Relaxed surfaces of Sc3Ni6Si2 (Im-3m)

Miller indices refer to the conventional cell with roughly a = 8.3 Å. A slab's termination, or an adsorbate's site, needn't be the most stable one. Unless it was free, the lattice is the bulk crystal's, which may come from another functional.

A (110) slab (24 Ni, 12 Sc and 8 Si atoms), relaxed in r2SCAN with the first 17 atoms held:
44
Lattice="7.2927 0 0 -2.4309 6.8756 0 0 0 25.1118" pbc="T T F"
Sc 3.817 2.458 10.01
Sc 1.045 4.418 10.01
Si 3.646 0 11.707
Ni 5.669 1.148 11.707
Sc 1.045 1.478 11.707
Si -1.215 3.438 11.707
Sc 3.817 5.397 11.707
Ni -0.807 5.727 11.707
Sc 3.817 2.458 13.404
Sc 1.045 4.418 13.404
Ni 0 0 13.696
Ni 2.431 0.003 13.69
Ni -0.807 2.293 13.69
Ni 5.669 4.583 13.69
Ni 2.431 6.872 13.69
Si 1.215 1.719 14.685
Si 3.646 5.157 14.685
Sc 5.859 1.014 7.506
Sc -0.997 5.862 7.506
Ni 3.36 1.216 7.859
Ni 4.835 3.303 7.859
Ni 2.431 3.438 7.862
Ni 0.027 3.573 7.859
Ni 1.502 5.659 7.859
Si 1.203 1.701 8.615
Si 3.659 5.174 8.615
Ni 0 0 9.672
Ni 4.876 0.007 9.707
Ni 6.48 2.276 9.707
Ni -1.618 4.599 9.707
Ni -0.014 6.868 9.707
Ni 3.205 1.12 15.693
Ni -0.012 3.396 15.693
Ni 4.874 3.48 15.693
Ni 1.656 5.756 15.693
Ni 2.431 3.438 15.752
Sc 5.897 0.987 15.976
Sc -1.035 5.889 15.976
Sc 1.417 2.004 17.629
Ni 4.1 2.258 17.569
Ni 0.762 4.618 17.569
Sc 3.445 4.871 17.629
Si 3.646 0 17.725
Si -1.215 3.438 17.725

A (100) slab (36 Ni, 18 Sc and 12 Si atoms), relaxed in r2SCAN with the first 22 atoms held:
66
Lattice="8.4209 0 0 0 8.4209 0 0 0 26.125" pbc="T T F"
Ni 4.21 1.406 11.66
Ni 1.406 4.21 11.66
Ni 7.015 4.21 11.66
Ni 4.21 7.015 11.66
Sc 4.21 4.21 12.064
Si 2.105 2.105 12.359
Si 6.316 2.105 12.359
Si 2.105 6.316 12.359
Si 6.316 6.316 12.359
Sc 0 0 12.654
Ni 2.804 0 13.058
Ni 5.617 0 13.058
Ni 0 2.804 13.058
Ni 0 5.617 13.058
Ni 1.406 1.406 14.465
Ni 7.015 1.406 14.465
Sc 4.21 1.81 14.465
Sc 1.81 4.21 14.465
Sc 6.611 4.21 14.465
Sc 4.21 6.611 14.465
Ni 1.406 7.015 14.465
Ni 7.015 7.015 14.465
Ni 2.792 0 7.665
Ni 5.629 0 7.665
Ni 0 2.792 7.665
Ni 0 5.629 7.665
Sc 0 0 7.774
Si 2.058 2.058 8.136
Si 6.363 2.058 8.136
Si 2.058 6.363 8.136
Si 6.363 6.363 8.136
Sc 4.21 4.21 8.407
Ni 4.21 1.571 8.763
Ni 1.571 4.21 8.763
Ni 6.85 4.21 8.763
Ni 4.21 6.85 8.763
Sc 2.436 0 10.234
Sc 5.985 0 10.234
Sc 0 2.436 10.234
Sc 0 5.985 10.234
Ni 2.798 2.798 10.259
Ni 5.623 2.798 10.259
Ni 2.798 5.623 10.259
Ni 5.623 5.623 10.259
Ni 2.792 0 15.845
Ni 5.629 0 15.845
Ni 0 2.792 15.845
Ni 0 5.629 15.845
Sc 0 0 16.314
Si 2.091 2.091 16.601
Si 6.33 2.091 16.601
Si 2.091 6.33 16.601
Si 6.33 6.33 16.601
Sc 4.21 4.21 16.807
Ni 4.21 1.341 17.307
Ni 1.341 4.21 17.307
Ni 7.08 4.21 17.307
Ni 4.21 7.08 17.307
Sc 2.447 0 18.532
Sc 5.974 0 18.532
Sc 0 2.447 18.532
Sc 0 5.974 18.532
Ni 2.91 2.91 18.578
Ni 5.51 2.91 18.578
Ni 2.91 5.51 18.578
Ni 5.51 5.51 18.578

A (310) slab (48 Ni, 24 Sc and 16 Si atoms), relaxed in r2SCAN with the first 38 atoms held:
88
Lattice="8.4209 0 0 -4.2104 13.3146 0 0 0 26.5662" pbc="T T F"
Sc 0 3.049 11.127
Sc 4.21 9.893 11.5
Ni 1.406 0.887 11.889
Ni 7.015 0.887 11.889
Sc 2.4 5.326 11.886
Sc 6.021 5.326 11.886
Ni -1.406 9.765 11.884
Ni 1.406 9.765 11.884
Si -2.105 11.983 11.886
Si 2.105 11.983 11.886
Sc 4.21 0.759 12.272
Sc 0 7.603 12.645
Ni 4.21 3.547 12.776
Ni 2.804 7.986 12.773
Ni 5.617 7.986 12.773
Ni 4.21 12.425 12.77
Si 2.105 2.663 13.218
Si 6.316 2.663 13.218
Ni 0 1.779 13.66
Ni 4.21 6.215 13.665
Ni -2.804 10.654 13.663
Ni 2.804 10.654 13.663
Sc 0 11.038 13.79
Sc 0 4.567 14.163
Sc 1.81 0 14.549
Sc 6.611 0 14.549
Ni 2.804 4.439 14.547
Ni 5.617 4.439 14.547
Si -2.105 6.657 14.549
Si 2.105 6.657 14.549
Ni -1.406 8.876 14.552
Ni 1.406 8.876 14.552
Sc 4.21 8.748 14.935
Sc 4.21 2.277 15.308
Ni 1.406 2.66 15.436
Ni 7.015 2.66 15.436
Ni 0 7.099 15.433
Ni 4.21 11.536 15.439
Ni 0 0.689 7.686
Si -2.114 13.23 7.959
Si 2.114 13.23 7.959
Ni 0 12.531 8.405
Ni 0 3.507 8.553
Sc 4.21 1.937 8.819
Ni 1.553 1.805 9.147
Ni 6.868 1.805 9.147
Si 2.061 4.047 9.214
Si 6.36 4.047 9.214
Sc -1.753 10.652 9.257
Sc 1.753 10.652 9.257
Ni 2.792 6.139 9.421
Ni 5.629 6.139 9.421
Sc 0 6.162 9.506
Ni 4.21 4.307 9.973
Sc 4.21 12.963 9.971
Ni 2.821 0.002 10.144
Ni 5.6 0.002 10.144
Ni 0 8.893 10.173
Si -2.06 7.973 10.49
Si 2.06 7.973 10.49
Ni 0 11.495 10.939
Ni 2.789 2.677 11.007
Ni 5.632 2.677 11.007
Ni 4.21 7.218 10.995
Si -2.114 10.619 15.897
Si 2.114 10.619 15.897
Ni 0 0.926 16.336
Ni -1.341 5.317 16.319
Ni 1.341 5.317 16.319
Sc 4.21 5.715 16.411
Ni 0 9.661 16.353
Sc 0 12.559 16.733
Ni 2.929 3.56 17.09
Ni 5.492 3.56 17.09
Sc -1.756 7.993 17.091
Sc 1.756 7.993 17.091
Ni -2.866 12.427 17.239
Ni 2.866 12.427 17.239
Si 2.083 1.389 17.337
Si 6.338 1.389 17.337
Sc 0 3.458 17.511
Sc 4.21 10.315 17.819
Ni 4.21 1.712 18.003
Ni -1.319 10.753 18.028
Ni 1.319 10.753 18.028
Ni -1.258 13.133 18.801
Ni 1.258 13.133 18.801
Sc 0 0.293 18.924

A (211) slab (36 Ni, 18 Sc and 12 Si atoms), relaxed in r2SCAN with the first 27 atoms held:
66
Lattice="7.2927 0 0 0 11.9089 0 0 0 26.6916" pbc="T T F"
Ni 1.624 1.983 11.221
Ni 6.486 5.954 11.218
Ni 1.624 9.926 11.221
Sc 6.247 1.697 11.386
Sc 6.247 10.212 11.386
Si 1.215 0 12.366
Ni 0 3.972 12.369
Ni 2.431 3.972 12.362
Ni 4.862 3.966 12.366
Si 1.215 5.954 12.366
Ni 0 7.937 12.369
Ni 2.431 7.937 12.362
Ni 4.862 7.943 12.366
Sc 3.476 1.697 13.346
Sc 3.476 10.212 13.346
Ni 0.807 1.983 13.511
Ni 3.238 5.954 13.514
Ni 0.807 9.926 13.511
Sc 5.907 5.954 13.844
Si 6.077 2.977 14.085
Si 6.077 8.932 14.085
Sc 6.247 0 14.326
Ni 1.624 0 14.656
Ni 4.055 3.972 14.659
Ni 4.055 7.937 14.659
Sc 1.386 4.257 14.824
Sc 1.386 7.652 14.824
Sc 1.255 0 7.585
Ni 3.802 0 8.006
Si 6.013 0 8.876
Ni 2.4 1.797 8.974
Ni 2.4 10.112 8.974
Ni 4.822 1.902 9.06
Ni 7.216 1.998 9.078
Ni 7.216 9.911 9.078
Ni 4.822 10.007 9.06
Sc 1.008 4.176 9.94
Sc 1.008 7.733 9.94
Ni 0.806 0 10.063
Ni 5.778 3.845 10.131
Ni 5.778 8.064 10.131
Sc 3.45 0 10.452
Si 3.623 3.048 10.573
Si 3.623 8.861 10.573
Sc 3.919 5.954 10.901
Si 3.621 0 15.849
Ni 0.007 1.993 15.78
Ni 2.415 1.959 15.796
Ni 4.853 2.016 15.837
Ni 0.007 9.916 15.78
Ni 2.415 9.95 15.796
Ni 4.853 9.893 15.837
Si 3.809 5.954 15.947
Sc 5.933 4.173 16.735
Sc 5.933 7.736 16.735
Ni 5.667 0 16.863
Ni 3.176 3.919 16.868
Ni 3.176 7.99 16.868
Sc 1.028 0 17.33
Si 1.23 2.944 17.589
Si 1.23 8.965 17.589
Ni 6.534 1.892 18.009
Ni 6.534 10.017 18.009
Sc 3.85 1.75 18.194
Sc 3.85 10.159 18.194
Si 5.832 0 19.115
